Relaxed point defects in AuI3 (P21/c)

Each is one defect in a periodic cell, named by the atoms that it adds and removes. Nearby atoms may have rearranged, and its site needn't be the most stable one. Unless it was free, the lattice is the bulk crystal's, which may come from another functional.

One I vacancy (Au16I47, net moment 1 μB), relaxed in r2SCAN+rVV10:
63
Lattice="5.6586 0 -13.1806 -20.2078 0 13.2411 -4.0427 12.7557 26.331" pbc="T T T"
I -3.214 0.243 -6.384
Au 1.923 1.037 -5.161
I -0.293 1.887 -4.019
I -9.467 0.002 -0.521
I -13.271 0.259 0.14
I -5.945 0.351 0.241
Au -0.839 1.208 1.315
Au -8.14 1.19 1.461
I -10.325 2.039 2.641
I -2.542 2.325 2.872
I -6.732 2.297 3.361
I 0.649 5.873 3.511
Au -1.584 5.237 4.84
I -12.385 0.153 5.861
I -10.998 4.419 5.996
I -3.869 4.546 5.969
I -16.127 0.021 6.917
I -7.385 4.087 6.854
I -1.078 8.123 7.168
Au -11.081 1.212 7.949
Au -3.376 7.494 8.303
I -13.347 1.894 9.103
I -5.597 6.693 9.562
I -9.773 2.302 9.938
I -16.884 2.173 9.976
I -2.081 6.195 10.237
I -9.349 6.402 10.364
Au 1.536 11.643 11.358
Au -4.3 5.309 11.467
Au -11.463 5.279 11.574
I -6.588 4.503 12.493
I -13.71 4.396 12.619
I -7.554 8.761 13.073
I -17.494 4.021 13.384
I -10.046 4.146 13.497
I -3.974 8.103 13.794
I -11.424 8.32 13.779
Au -6.266 7.409 14.901
Au -13.624 7.516 14.983
I -2.66 10.518 16.061
I -15.777 6.651 16.268
I -8.491 6.853 16.27
I -12.246 6.401 16.981
I -6.3 10.86 16.982
Au -1.286 11.713 17.945
Au -14.408 5.357 18.18
I -3.475 12.66 19.175
I -17.815 8.519 19.567
I -10.329 8.827 19.64
I -20.419 3.843 19.835
I -14.196 8.372 20.406
Au -16.405 7.47 21.528
I -18.513 6.4 22.74
I -5.478 10.324 22.692
I -12.66 10.49 22.793
I -16.418 10.74 23.566
I -9.033 10.859 23.621
Au -11.289 11.762 24.641
I -6.327 12.604 25.684
I -20.689 8.554 26.211
I -15.61 10.543 29.263
I -19.208 10.965 30.105
Au -14.231 11.78 31.132
